Relaxed structures: P-3m1 CaI2(0001) on R3m InSe(0001)

7 cells of CaI2(0001) on 9 of InSe(0001), with [1-540] along [1-210]; the film is strained by +2.0% and +2.0% in the plane and −2.0% along its normal. The learned potential PET-MAD placed the film on the substrate, for up to three pairs of terminations. DFT then relaxed up to 6 Å on each side of the interface, with the rest of the substrate held and the rest of the film rigid, and the same atoms of each slab alone.

The interface (21 Ca, 42 I, 54 In and 54 Se atoms), relaxed in r2SCAN+rVV10:
171
Lattice="12.066 0 0 -6.033 10.4495 0 0 0 56" pbc="T T F"
Se 0.005 0.006 6.551
Se 4.027 0.006 6.551
Se 8.049 0.006 6.551
Se -2.006 3.489 6.551
Se 2.016 3.489 6.551
Se 6.038 3.489 6.551
Se -4.017 6.972 6.551
Se 0.005 6.972 6.551
Se 4.027 6.972 6.551
In 0.005 2.328 7.825
In 4.027 2.328 7.825
In 8.049 2.328 7.825
In -2.006 5.812 7.825
In 2.016 5.812 7.825
In 6.038 5.812 7.825
In -4.017 9.295 7.825
In 0.005 9.295 7.825
In 4.027 9.295 7.825
In 0 2.322 10.62
In 4.022 2.322 10.62
In 8.044 2.322 10.62
In -2.011 5.805 10.62
In 2.011 5.805 10.62
In 6.033 5.805 10.62
In -4.022 9.288 10.62
In 0 9.288 10.62
In 4.022 9.288 10.62
Se 0 0 11.89
Se 4.022 0 11.89
Se 8.044 0 11.89
Se -2.011 3.483 11.89
Se 2.011 3.483 11.89
Se 6.033 3.483 11.89
Se -4.022 6.966 11.89
Se 0 6.966 11.89
Se 4.022 6.966 11.89
Se 0 2.322 14.995
Se 4.022 2.322 14.995
Se 8.044 2.322 14.995
Se -2.011 5.805 14.995
Se 2.011 5.805 14.995
Se 6.033 5.805 14.995
Se -4.022 9.288 14.995
Se 0 9.288 14.995
Se 4.022 9.288 14.995
In 2.011 1.161 16.265
In 6.033 1.161 16.265
In 10.055 1.161 16.265
In 0 4.644 16.265
In 4.022 4.644 16.265
In 8.044 4.644 16.265
In -2.011 8.127 16.265
In 2.011 8.127 16.265
In 6.033 8.127 16.265
In 2.011 1.161 19.052
In 6.033 1.161 19.052
In 10.055 1.161 19.052
In 0 4.644 19.052
In 4.022 4.644 19.052
In 8.044 4.644 19.052
In -2.011 8.127 19.052
In 2.011 8.127 19.052
In 6.033 8.127 19.052
Se 0 2.322 20.323
Se 4.022 2.322 20.323
Se 8.044 2.322 20.323
Se -2.011 5.805 20.323
Se 2.011 5.805 20.323
Se 6.033 5.805 20.323
Se -4.022 9.288 20.323
Se 0 9.288 20.323
Se 4.022 9.288 20.323
Se 2.011 1.161 23.427
Se 6.033 1.161 23.427
Se 10.055 1.161 23.427
Se 0 4.644 23.427
Se 4.022 4.644 23.427
Se 8.044 4.644 23.427
Se -2.011 8.127 23.427
Se 2.011 8.127 23.427
Se 6.033 8.127 23.427
In -0.001 0.003 24.701
In 4.023 0.002 24.697
In 8.044 0 24.709
In 2.012 3.483 24.702
In 6.03 3.481 24.701
In 10.055 3.481 24.698
In -4.023 6.967 24.683
In 0.004 6.964 24.697
In 4.021 6.966 24.701
In -0.001 0.02 27.494
In 2.007 3.477 27.501
In 6.004 3.466 27.495
In 10.035 3.468 27.491
In 0.021 6.939 27.486
In 4.022 6.963 27.497
In 8.036 6.962 27.458
In -2.003 10.438 27.488
In 2.008 10.437 27.513
Se 8.016 4.649 28.733
Se -2.006 8.097 28.721
Se 6.045 8.14 28.734
Se 6.027 1.149 28.782
Se 2.028 1.153 28.768
Se 10.047 1.16 28.787
Se -0.021 4.621 28.764
Se 4.011 4.648 28.777
Se 2.013 8.11 28.785
I 0.268 1.283 32.346
I 4.6 2.781 32.336
I 1.147 5.792 32.346
I 2.006 10.258 32.342
I 8.937 4.278 32.388
I 5.446 7.24 32.383
I -2.319 8.776 32.401
Ca 5.457 0.306 34.098
Ca 9.769 1.783 34.102
Ca 2.008 3.283 34.072
Ca 6.322 4.762 34.104
Ca -1.429 6.275 34.121
Ca 2.864 7.762 34.096
Ca -4.899 9.254 34.115
I 2.865 0.813 35.813
I 7.182 2.283 35.821
I -0.559 3.775 35.816
I 3.723 5.263 35.808
I 8.037 6.761 35.825
I 0.291 8.272 35.823
I 4.582 9.748 35.823
I 0.28 1.289 39.151
I 4.589 2.782 39.151
I 8.898 4.274 39.151
I 1.141 5.767 39.151
I 5.451 7.26 39.151
I -2.306 8.753 39.151
I 2.003 10.246 39.151
Ca 5.451 0.294 40.894
Ca 9.76 1.786 40.894
Ca 2.003 3.279 40.894
Ca 6.312 4.772 40.894
Ca -1.444 6.265 40.894
Ca 2.865 7.758 40.894
Ca -4.892 9.25 40.894
I 2.865 0.791 42.637
I 7.174 2.284 42.637
I -0.582 3.777 42.637
I 3.727 5.27 42.637
I 8.036 6.762 42.637
I 0.28 8.255 42.637
I 4.589 9.748 42.637
I 0.287 1.294 45.989
I 4.596 2.787 45.989
I 8.905 4.279 45.989
I 1.148 5.772 45.989
I 5.458 7.265 45.989
I -2.299 8.758 45.989
I 2.01 10.251 45.989
Ca 5.458 0.295 47.723
Ca 9.768 1.788 47.723
Ca 2.011 3.281 47.723
Ca 6.32 4.774 47.723
Ca -1.437 6.266 47.723
Ca 2.873 7.759 47.723
Ca -4.884 9.252 47.723
I 2.873 0.795 49.449
I 7.182 2.288 49.449
I -0.574 3.781 49.449
I 3.735 5.273 49.449
I 8.044 6.766 49.449
I 0.288 8.259 49.449
I 4.597 9.752 49.449

The strained slab of P-3m1 CaI2(0001) alone (21 Ca and 42 I atoms), relaxed in r2SCAN+rVV10:
63
Lattice="12.066 0 0 -6.033 10.4495 0 0 0 30.24" pbc="T T F"
I 0.284 1.287 6.571
I 4.588 2.781 6.574
I 8.903 4.27 6.576
I 1.143 5.762 6.577
I 5.453 7.26 6.575
I -2.302 8.749 6.575
I 2.003 10.245 6.576
Ca 5.454 0.292 8.303
Ca 9.766 1.78 8.304
Ca 2.004 3.272 8.312
Ca 6.316 4.769 8.301
Ca -1.438 6.26 8.308
Ca 2.867 7.755 8.306
Ca -4.887 9.247 8.305
I 2.869 0.793 10.04
I 7.18 2.283 10.036
I -0.584 3.773 10.044
I 3.732 5.266 10.04
I 8.038 6.76 10.037
I 0.285 8.255 10.038
I 4.594 9.744 10.04
I 0.28 1.289 13.372
I 4.589 2.782 13.372
I 8.898 4.274 13.372
I 1.141 5.767 13.372
I 5.451 7.26 13.372
I -2.306 8.753 13.372
I 2.003 10.246 13.372
Ca 5.451 0.294 15.115
Ca 9.76 1.786 15.115
Ca 2.003 3.279 15.115
Ca 6.312 4.772 15.115
Ca -1.444 6.265 15.115
Ca 2.865 7.758 15.115
Ca -4.892 9.25 15.115
I 2.865 0.791 16.858
I 7.174 2.284 16.858
I -0.582 3.777 16.858
I 3.727 5.27 16.858
I 8.036 6.762 16.858
I 0.28 8.255 16.858
I 4.589 9.748 16.858
I 0.287 1.294 20.209
I 4.596 2.787 20.209
I 8.905 4.279 20.209
I 1.148 5.772 20.209
I 5.458 7.265 20.209
I -2.299 8.758 20.209
I 2.01 10.251 20.209
Ca 5.458 0.295 21.943
Ca 9.768 1.788 21.943
Ca 2.011 3.281 21.943
Ca 6.32 4.774 21.943
Ca -1.437 6.266 21.943
Ca 2.873 7.759 21.943
Ca -4.884 9.252 21.943
I 2.873 0.795 23.669
I 7.182 2.288 23.669
I -0.574 3.781 23.669
I 3.735 5.273 23.669
I 8.044 6.766 23.669
I 0.288 8.259 23.669
I 4.597 9.752 23.669
